Relaxed structures: R-3m Bi2Se3(0001) on R-3m KYS2(0001)

2 cells of Bi2Se3(0001) on 2 of KYS2(0001), with [1-210] along [11-20]; the film is strained by −2.9% and −2.9% in the plane and +2.9% along its normal. The learned potential PET-MAD placed the film on the substrate, for up to three pairs of terminations. DFT then relaxed up to 6 Å on each side of the interface, with the rest of the substrate held and the rest of the film rigid, and the same atoms of each slab alone.

The interface (12 Bi, 6 K, 12 S, 18 Se and 6 Y atoms), relaxed in r2SCAN+rVV10:
54
Lattice="-2.0133 3.4871 0 -6.0398 -3.4871 0 0 0 64" pbc="T T F"
K -4.053 -0.016 6.507
S -2.022 -1.166 8.345
S -6.035 -1.158 8.383
Y -1.998 1.169 9.822
Y -4.048 -2.336 9.87
S -4.012 0.011 11.336
S -0.016 -0.008 11.338
K -6.04 -1.162 13.467
K -2.013 -1.162 13.467
S -4.027 -2.325 15.618
S -2.013 1.162 15.618
Y -4.027 0 17.104
Y 0 0 17.104
S -6.04 -1.162 18.589
S -2.013 -1.162 18.589
K -4.027 -2.325 20.74
K -2.013 1.162 20.74
S -6.029 -3.474 22.868
S -4.039 -0.001 22.865
Y -1.999 -1.147 24.348
Y -6.059 -1.166 24.389
S -4.021 -2.313 25.837
S -2.021 1.165 25.812
K -4.013 0.022 27.739
Se -6.087 -1.149 30.284
Se -2.032 -1.136 30.308
Bi -4.064 -2.306 31.898
Bi -2.038 1.187 31.956
Se -4.061 0.021 33.886
Se -0.035 0.02 33.876
Bi -6.075 -1.142 35.892
Bi -2.049 -1.142 35.892
Se -4.061 -2.303 37.513
Se -2.047 1.184 37.513
Se -4.068 0.018 40.32
Se -0.041 0.018 40.32
Bi -6.08 -1.148 41.938
Bi -2.054 -1.148 41.938
Se -4.064 -2.308 43.924
Se -2.05 1.179 43.924
Bi -4.062 0.02 45.913
Bi -0.036 0.02 45.913
Se -6.074 -1.141 47.533
Se -2.047 -1.141 47.533
Se -4.068 -2.307 50.34
Se -2.054 1.18 50.34
Bi -4.067 0.015 51.959
Bi -0.041 0.015 51.959
Se -6.082 -1.147 53.928
Se -2.055 -1.147 53.928
Bi -4.068 -2.306 55.913
Bi -2.055 1.182 55.913
Se -4.068 0.019 57.516
Se -0.042 0.019 57.516

The strained slab of R-3m Bi2Se3(0001) alone (12 Bi and 18 Se atoms), relaxed in r2SCAN+rVV10:
30
Lattice="-2.0133 3.4871 0 -6.0398 -3.4871 0 0 0 40.32" pbc="T T F"
Se -6.069 -1.129 6.569
Se -2.043 -1.129 6.569
Bi -4.057 -2.291 8.173
Bi -2.043 1.196 8.173
Se -4.053 0.031 10.157
Se -0.026 0.031 10.157
Bi -6.068 -1.131 12.127
Bi -2.042 -1.131 12.127
Se -4.053 -2.293 13.747
Se -2.04 1.194 13.747
Se -4.061 0.028 16.554
Se -0.034 0.028 16.554
Bi -6.073 -1.137 18.173
Bi -2.047 -1.137 18.173
Se -4.057 -2.297 20.159
Se -2.043 1.19 20.159
Bi -4.055 0.031 22.148
Bi -0.028 0.031 22.148
Se -6.067 -1.13 23.768
Se -2.04 -1.13 23.768
Se -4.061 -2.296 26.575
Se -2.047 1.191 26.575
Bi -4.06 0.025 28.194
Bi -0.033 0.025 28.194
Se -6.075 -1.136 30.163
Se -2.048 -1.136 30.163
Bi -4.061 -2.295 32.147
Bi -2.048 1.192 32.147
Se -4.061 0.03 33.751
Se -0.034 0.03 33.751
